Relaxed surfaces of SrLiAs (Pnma)

Miller indices refer to the conventional cell with roughly a = 7.7 Å, b = 4.5 Å, c = 8.1 Å. A slab's termination, or an adsorbate's site, needn't be the most stable one. Unless it was free, the lattice is the bulk crystal's, which may come from another functional.

A (210) slab with N added as an adsorbate (12 As, 12 Li, 1 N and 12 Sr atoms, net moment 1 μB), relaxed in RPBE with the first 20 atoms held:
37
Lattice="8.3337 0 0 0 11.9445 0 0 0 23.0707" pbc="T T F"
As 5.12 0.43 6.643
As 7.38 6.402 6.643
Sr 6.724 3.255 6.661
Sr 5.776 9.227 6.661
Li 7.609 0.056 7.373
Li 4.892 6.029 7.373
Li 3.521 2.279 7.521
Li 0.646 8.252 7.521
Sr 1.594 5.18 8.034
Sr 2.573 11.152 8.034
As 0.855 1.986 8.209
As 3.312 7.958 8.209
As 4.868 4.009 9.24
As 7.633 9.981 9.24
Sr 5.815 0.813 9.689
Sr 6.685 6.786 9.689
Li 7.801 3.309 10.165
Li 4.7 9.282 10.165
Li 0.533 0.164 10.406
Li 3.634 6.136 10.406
Sr 2.528 2.663 10.908
Sr 1.625 8.675 11.037
As 3.479 11.353 11.338
As 0.732 5.466 11.399
As 7.489 1.483 12.335
Sr 6.674 10.305 12.314
As 5.053 7.417 12.38
Sr 5.86 4.252 12.555
Li 4.821 1.141 13.065
Li 7.828 7.513 13.22
N 0.352 9.418 13.167
Li 0.758 3.301 13.272
Li 3.716 9.36 13.306
Sr 1.539 11.904 13.814
As 3.259 2.914 13.944
Sr 2.695 5.932 13.917
As 1.457 8.819 14.553

A (210) slab with N added as an adsorbate (12 As, 12 Li, 1 N and 12 Sr atoms, net moment 1 μB), relaxed in RPBE with the first 20 atoms held:
37
Lattice="8.3337 0 0 0 11.9445 0 0 0 23.0707" pbc="T T F"
As 5.12 0.43 6.643
As 7.38 6.402 6.643
Sr 6.724 3.255 6.661
Sr 5.776 9.227 6.661
Li 7.609 0.056 7.373
Li 4.892 6.029 7.373
Li 3.521 2.279 7.521
Li 0.646 8.252 7.521
Sr 1.594 5.18 8.034
Sr 2.573 11.152 8.034
As 0.855 1.986 8.209
As 3.312 7.958 8.209
As 4.868 4.009 9.24
As 7.633 9.981 9.24
Sr 5.815 0.813 9.689
Sr 6.685 6.786 9.689
Li 7.801 3.309 10.165
Li 4.7 9.282 10.165
Li 0.533 0.164 10.406
Li 3.634 6.136 10.406
Sr 2.478 2.736 10.92
Sr 1.607 8.576 10.904
As 0.697 5.457 11.317
As 3.418 11.37 11.292
As 7.538 1.533 12.326
As 5.002 7.466 12.319
Sr 5.777 4.266 12.504
Sr 6.57 10.381 12.721
Li 7.622 7.233 13.034
N 4.165 11.324 13.054
Li 0.726 3.408 13.271
Li 4.9 1.198 13.397
Li 3.532 9.45 13.353
Sr 1.872 0.2 13.929
As 3.236 3.153 13.932
Sr 2.563 6.217 13.884
As 0.945 9.052 13.915

A (210) slab with N added as an adsorbate (12 As, 12 Li, 1 N and 12 Sr atoms, net moment 1 μB), relaxed in RPBE with the first 20 atoms held:
37
Lattice="8.3337 0 0 0 11.9445 0 0 0 23.0707" pbc="T T F"
As 5.12 0.43 6.643
As 7.38 6.402 6.643
Sr 6.724 3.255 6.661
Sr 5.776 9.227 6.661
Li 7.609 0.056 7.373
Li 4.892 6.029 7.373
Li 3.521 2.279 7.521
Li 0.646 8.252 7.521
Sr 1.594 5.18 8.034
Sr 2.573 11.152 8.034
As 0.855 1.986 8.209
As 3.312 7.958 8.209
As 4.868 4.009 9.24
As 7.633 9.981 9.24
Sr 5.815 0.813 9.689
Sr 6.685 6.786 9.689
Li 7.801 3.309 10.165
Li 4.7 9.282 10.165
Li 0.533 0.164 10.406
Li 3.634 6.136 10.406
Sr 1.674 8.634 10.934
Sr 2.491 2.682 11.05
As 0.669 5.43 11.296
As 3.437 11.45 11.36
As 7.46 1.439 12.298
Sr 5.883 4.35 12.358
As 4.986 7.418 12.363
Sr 6.797 10.192 12.557
Li 4.99 1.011 12.964
Li 0.432 3.427 13.148
Li 7.699 7.165 13.109
Li 3.414 9.314 13.323
N 2.132 3.158 13.725
Sr 1.679 0.459 13.931
Sr 2.517 5.851 13.897
As 0.952 8.992 13.967
As 3.873 2.922 14.281

A (210) slab with N added as an adsorbate (12 As, 12 Li, 1 N and 12 Sr atoms, net moment 1 μB), relaxed in RPBE with the first 20 atoms held:
37
Lattice="8.3337 0 0 0 11.9445 0 0 0 23.0707" pbc="T T F"
As 5.12 0.43 6.643
As 7.38 6.402 6.643
Sr 6.724 3.255 6.661
Sr 5.776 9.227 6.661
Li 7.609 0.056 7.373
Li 4.892 6.029 7.373
Li 3.521 2.279 7.521
Li 0.646 8.252 7.521
Sr 1.594 5.18 8.034
Sr 2.573 11.152 8.034
As 0.855 1.986 8.209
As 3.312 7.958 8.209
As 4.868 4.009 9.24
As 7.633 9.981 9.24
Sr 5.815 0.813 9.689
Sr 6.685 6.786 9.689
Li 7.801 3.309 10.165
Li 4.7 9.282 10.165
Li 0.533 0.164 10.406
Li 3.634 6.136 10.406
Sr 1.649 8.633 10.838
Sr 2.506 2.644 10.883
As 0.746 5.47 11.297
As 3.403 11.391 11.371
As 7.465 1.577 12.288
As 5.019 7.446 12.35
Sr 5.744 4.25 12.504
Sr 6.773 10.273 12.68
Li 7.632 7.067 12.923
Li 4.791 1.204 13.063
Li 0.71 3.482 13.156
Li 3.532 9.391 13.184
As 3.222 3.098 13.925
Sr 2.613 6.124 13.905
Sr 1.525 0.346 14.016
As 0.986 8.81 14.003
N 0.129 10.372 14.411

A (210) slab with N added as an adsorbate (12 As, 12 Li, 1 N and 12 Sr atoms, net moment 1 μB), relaxed in RPBE with the first 20 atoms held:
37
Lattice="8.3337 0 0 0 11.9445 0 0 0 23.0707" pbc="T T F"
As 5.12 0.43 6.643
As 7.38 6.402 6.643
Sr 6.724 3.255 6.661
Sr 5.776 9.227 6.661
Li 7.609 0.056 7.373
Li 4.892 6.029 7.373
Li 3.521 2.279 7.521
Li 0.646 8.252 7.521
Sr 1.594 5.18 8.034
Sr 2.573 11.152 8.034
As 0.855 1.986 8.209
As 3.312 7.958 8.209
As 4.868 4.009 9.24
As 7.633 9.981 9.24
Sr 5.815 0.813 9.689
Sr 6.685 6.786 9.689
Li 7.801 3.309 10.165
Li 4.7 9.282 10.165
Li 0.533 0.164 10.406
Li 3.634 6.136 10.406
Sr 2.526 2.664 10.884
Sr 1.571 8.545 10.963
As 0.764 5.423 11.28
As 3.462 11.366 11.349
As 4.864 7.699 12.262
As 7.485 1.484 12.356
Sr 6.789 10.318 12.516
Sr 5.798 4.177 12.727
Li 4.753 1.134 13.049
Li 0.753 3.466 13.164
Li 3.241 9.54 13.267
N 5.383 6.439 13.549
Li 7.344 7.107 13.548
Sr 1.537 0.265 13.992
As 3.169 2.961 13.955
Sr 2.794 6.163 13.973
As 0.857 9.023 14.015

A (210) slab (12 As, 12 Li and 12 Sr atoms), relaxed in RPBE with the first 20 atoms held:
36
Lattice="8.3337 0 0 0 11.9445 0 0 0 23.0707" pbc="T T F"
As 5.12 0.43 6.643
As 7.38 6.402 6.643
Sr 6.724 3.255 6.661
Sr 5.776 9.227 6.661
Li 7.609 0.056 7.373
Li 4.892 6.029 7.373
Li 3.521 2.279 7.521
Li 0.646 8.252 7.521
Sr 1.594 5.18 8.034
Sr 2.573 11.152 8.034
As 0.855 1.986 8.209
As 3.312 7.958 8.209
As 4.868 4.009 9.24
As 7.633 9.981 9.24
Sr 5.815 0.813 9.689
Sr 6.685 6.786 9.689
Li 7.801 3.309 10.165
Li 4.7 9.282 10.165
Li 0.533 0.164 10.406
Li 3.634 6.136 10.406
Sr 2.519 2.66 10.881
Sr 1.649 8.631 10.883
As 0.7 5.435 11.33
As 3.465 11.407 11.33
As 7.474 1.488 12.36
As 5.018 7.46 12.36
Sr 5.759 4.266 12.538
Sr 6.736 10.239 12.527
Li 4.809 1.193 13.051
Li 7.686 7.169 13.052
Li 0.722 3.415 13.197
Li 3.44 9.388 13.2
Sr 1.603 0.216 13.906
As 3.211 3.041 13.926
Sr 2.55 6.188 13.906
As 0.95 9.015 13.927

A (101) slab (8 As, 8 Li and 8 Sr atoms), relaxed in RPBE:
24
Lattice="4.5544 0 0 0 11.3645 0 0 0 24.7168" pbc="T T F"
Sr 3.416 2.084 7.636
Sr 1.139 8.239 7.967
As 1.139 11.242 7.976
Li 3.416 5.569 8.492
As 1.139 4.302 8.699
Li 3.416 10.643 9.08
Li 1.139 1.608 9.989
As 3.416 7.867 10.097
Li 1.139 6.385 10.636
Sr 3.416 4.117 11.15
Sr 1.139 10.09 11.309
As 3.416 0.988 11.498
As 1.139 5.123 13.219
Sr 3.416 7.386 13.407
Sr 1.139 1.994 13.567
Li 3.416 11.09 14.081
As 1.139 9.608 14.62
Li 3.416 4.504 14.728
Li 1.139 6.832 15.637
As 3.416 1.809 16.018
Li 1.139 0.542 16.225
As 3.416 6.234 16.741
Sr 3.416 9.237 16.75
Sr 1.139 4.027 17.081

A (101) slab with N added as an adsorbate (16 As, 16 Li, 1 N and 16 Sr atoms), relaxed in RPBE with the first 30 atoms held:
49
Lattice="9.1087 0 0 0 11.3645 0 0 0 24.7168" pbc="T T F"
Sr 3.416 2.084 6.386
Sr 7.97 2.084 6.386
Sr 1.139 8.239 6.717
Sr 5.693 8.239 6.717
As 1.139 11.242 6.726
As 5.693 11.242 6.726
Li 3.416 5.569 7.242
Li 7.97 5.569 7.242
As 1.139 4.302 7.449
As 5.693 4.302 7.449
Li 3.416 10.643 7.83
Li 7.97 10.643 7.83
Li 1.139 1.608 8.739
Li 5.693 1.608 8.739
As 3.416 7.867 8.847
As 7.97 7.867 8.847
Li 1.139 6.385 9.386
Li 5.693 6.385 9.386
Sr 3.416 4.117 9.9
Sr 7.97 4.117 9.9
Sr 1.139 10.09 10.059
Sr 5.693 10.09 10.059
As 3.416 0.988 10.248
As 7.97 0.988 10.248
As 1.139 5.123 11.969
As 5.693 5.123 11.969
Sr 3.416 7.386 12.157
Sr 7.97 7.386 12.157
Sr 1.139 1.994 12.317
Sr 5.693 1.994 12.317
Li 3.457 11.138 12.772
Li 7.93 11.139 12.772
As 1.14 9.774 13.201
As 5.692 9.689 13.306
Li 3.459 4.517 13.425
Li 7.929 4.518 13.425
Li 5.695 7.033 14.407
As 3.424 1.889 14.72
As 7.964 1.884 14.724
Li 5.692 0.634 14.956
Li 1.142 7.532 14.956
Li 1.143 0.363 15.078
N 1.144 9.658 15.16
As 3.436 6.351 15.414
As 7.953 6.353 15.414
Sr 1.139 4.206 15.598
Sr 3.46 9.435 15.654
Sr 7.937 9.44 15.65
Sr 5.694 4.133 15.766

A (101) slab with N added as an adsorbate (16 As, 16 Li, 1 N and 16 Sr atoms, net moment 1 μB), relaxed in RPBE with the first 30 atoms held:
49
Lattice="9.1087 0 0 0 11.3645 0 0 0 24.7168" pbc="T T F"
Sr 3.416 2.084 6.386
Sr 7.97 2.084 6.386
Sr 1.139 8.239 6.717
Sr 5.693 8.239 6.717
As 1.139 11.242 6.726
As 5.693 11.242 6.726
Li 3.416 5.569 7.242
Li 7.97 5.569 7.242
As 1.139 4.302 7.449
As 5.693 4.302 7.449
Li 3.416 10.643 7.83
Li 7.97 10.643 7.83
Li 1.139 1.608 8.739
Li 5.693 1.608 8.739
As 3.416 7.867 8.847
As 7.97 7.867 8.847
Li 1.139 6.385 9.386
Li 5.693 6.385 9.386
Sr 3.416 4.117 9.9
Sr 7.97 4.117 9.9
Sr 1.139 10.09 10.059
Sr 5.693 10.09 10.059
As 3.416 0.988 10.248
As 7.97 0.988 10.248
As 1.139 5.123 11.969
As 5.693 5.123 11.969
Sr 3.416 7.386 12.157
Sr 7.97 7.386 12.157
Sr 1.139 1.994 12.317
Sr 5.693 1.994 12.317
Li 7.969 11.075 12.782
Li 3.414 10.979 13.067
As 1.13 9.543 13.29
As 5.7 9.544 13.291
Li 3.414 4.589 13.431
Li 7.97 4.536 13.451
Li 1.15 6.858 14.383
Li 5.68 6.858 14.382
As 3.416 2.062 14.773
As 7.969 1.703 14.851
Li 1.401 0.432 15.068
Li 5.418 0.427 15.07
N 3.415 0.259 15.349
Sr 7.971 9.373 15.433
As 3.415 6.108 15.513
As 7.969 6.307 15.489
Sr 3.409 9.208 15.595
Sr 1.023 4.095 15.877
Sr 5.809 4.095 15.881

A (101) slab with N added as an adsorbate (16 As, 16 Li, 1 N and 16 Sr atoms, net moment 1 μB), relaxed in RPBE with the first 30 atoms held:
49
Lattice="9.1087 0 0 0 11.3645 0 0 0 24.7168" pbc="T T F"
Sr 3.416 2.084 6.386
Sr 7.97 2.084 6.386
Sr 1.139 8.239 6.717
Sr 5.693 8.239 6.717
As 1.139 11.242 6.726
As 5.693 11.242 6.726
Li 3.416 5.569 7.242
Li 7.97 5.569 7.242
As 1.139 4.302 7.449
As 5.693 4.302 7.449
Li 3.416 10.643 7.83
Li 7.97 10.643 7.83
Li 1.139 1.608 8.739
Li 5.693 1.608 8.739
As 3.416 7.867 8.847
As 7.97 7.867 8.847
Li 1.139 6.385 9.386
Li 5.693 6.385 9.386
Sr 3.416 4.117 9.9
Sr 7.97 4.117 9.9
Sr 1.139 10.09 10.059
Sr 5.693 10.09 10.059
As 3.416 0.988 10.248
As 7.97 0.988 10.248
As 1.139 5.123 11.969
As 5.693 5.123 11.969
Sr 3.416 7.386 12.157
Sr 7.97 7.386 12.157
Sr 1.139 1.994 12.317
Sr 5.693 1.994 12.317
Li 3.424 11.039 12.711
Li 7.971 11.042 12.816
As 1.104 9.518 13.316
As 5.744 9.541 13.304
Li 7.96 4.48 13.538
Li 3.47 4.553 13.679
Li 5.733 6.784 14.34
Li 1.025 6.81 14.359
As 7.979 1.746 14.718
As 3.418 1.413 14.823
Li 1.048 0.409 14.89
Li 5.798 0.401 14.873
Sr 3.427 9.561 15.425
Sr 7.982 9.127 15.535
As 7.934 6.125 15.58
As 3.356 6.623 15.59
N 3.458 4.788 15.711
Sr 1.202 3.832 15.935
Sr 5.651 3.775 15.948

A (101) slab with N added as an adsorbate (16 As, 16 Li, 1 N and 16 Sr atoms, net moment 1 μB), relaxed in RPBE with the first 30 atoms held:
49
Lattice="9.1087 0 0 0 11.3645 0 0 0 24.7168" pbc="T T F"
Sr 3.416 2.084 6.386
Sr 7.97 2.084 6.386
Sr 1.139 8.239 6.717
Sr 5.693 8.239 6.717
As 1.139 11.242 6.726
As 5.693 11.242 6.726
Li 3.416 5.569 7.242
Li 7.97 5.569 7.242
As 1.139 4.302 7.449
As 5.693 4.302 7.449
Li 3.416 10.643 7.83
Li 7.97 10.643 7.83
Li 1.139 1.608 8.739
Li 5.693 1.608 8.739
As 3.416 7.867 8.847
As 7.97 7.867 8.847
Li 1.139 6.385 9.386
Li 5.693 6.385 9.386
Sr 3.416 4.117 9.9
Sr 7.97 4.117 9.9
Sr 1.139 10.09 10.059
Sr 5.693 10.09 10.059
As 3.416 0.988 10.248
As 7.97 0.988 10.248
As 1.139 5.123 11.969
As 5.693 5.123 11.969
Sr 3.416 7.386 12.157
Sr 7.97 7.386 12.157
Sr 1.139 1.994 12.317
Sr 5.693 1.994 12.317
Li 7.952 11.035 12.712
Li 3.4 10.937 13.001
As 1.1 9.654 13.246
As 5.656 9.532 13.29
Li 3.407 4.433 13.454
Li 8.054 4.435 13.457
Li 1.134 6.494 14.404
Li 5.578 7.042 14.593
As 3.399 1.826 14.716
As 7.954 1.711 14.831
Li 5.484 0.339 14.899
Li 1.203 0.432 14.877
Sr 7.856 9.496 15.468
As 3.481 5.933 15.552
As 7.994 6.313 15.656
Sr 5.661 3.82 15.789
Sr 1.228 3.76 15.946
N 0.227 7.595 15.905
Sr 2.413 8.618 15.989

A (101) slab (16 As, 16 Li and 16 Sr atoms), relaxed in RPBE with the first 30 atoms held:
48
Lattice="9.1087 0 0 0 11.3645 0 0 0 24.7168" pbc="T T F"
Sr 3.416 2.084 6.386
Sr 7.97 2.084 6.386
Sr 1.139 8.239 6.717
Sr 5.693 8.239 6.717
As 1.139 11.242 6.726
As 5.693 11.242 6.726
Li 3.416 5.569 7.242
Li 7.97 5.569 7.242
As 1.139 4.302 7.449
As 5.693 4.302 7.449
Li 3.416 10.643 7.83
Li 7.97 10.643 7.83
Li 1.139 1.608 8.739
Li 5.693 1.608 8.739
As 3.416 7.867 8.847
As 7.97 7.867 8.847
Li 1.139 6.385 9.386
Li 5.693 6.385 9.386
Sr 3.416 4.117 9.9
Sr 7.97 4.117 9.9
Sr 1.139 10.09 10.059
Sr 5.693 10.09 10.059
As 3.416 0.988 10.248
As 7.97 0.988 10.248
As 1.139 5.123 11.969
As 5.693 5.123 11.969
Sr 3.416 7.386 12.157
Sr 7.97 7.386 12.157
Sr 1.139 1.994 12.317
Sr 5.693 1.994 12.317
Li 3.417 11.087 12.838
Li 7.97 11.087 12.839
As 1.139 9.606 13.372
As 5.694 9.606 13.372
Li 3.417 4.503 13.477
Li 7.97 4.503 13.477
Li 1.139 6.825 14.388
Li 5.693 6.823 14.384
As 3.418 1.806 14.769
As 7.972 1.806 14.769
Li 1.141 0.534 14.97
Li 5.696 0.534 14.97
As 3.416 6.228 15.499
As 7.969 6.228 15.499
Sr 3.417 9.229 15.505
Sr 7.972 9.229 15.505
Sr 1.138 4.019 15.834
Sr 5.693 4.02 15.834
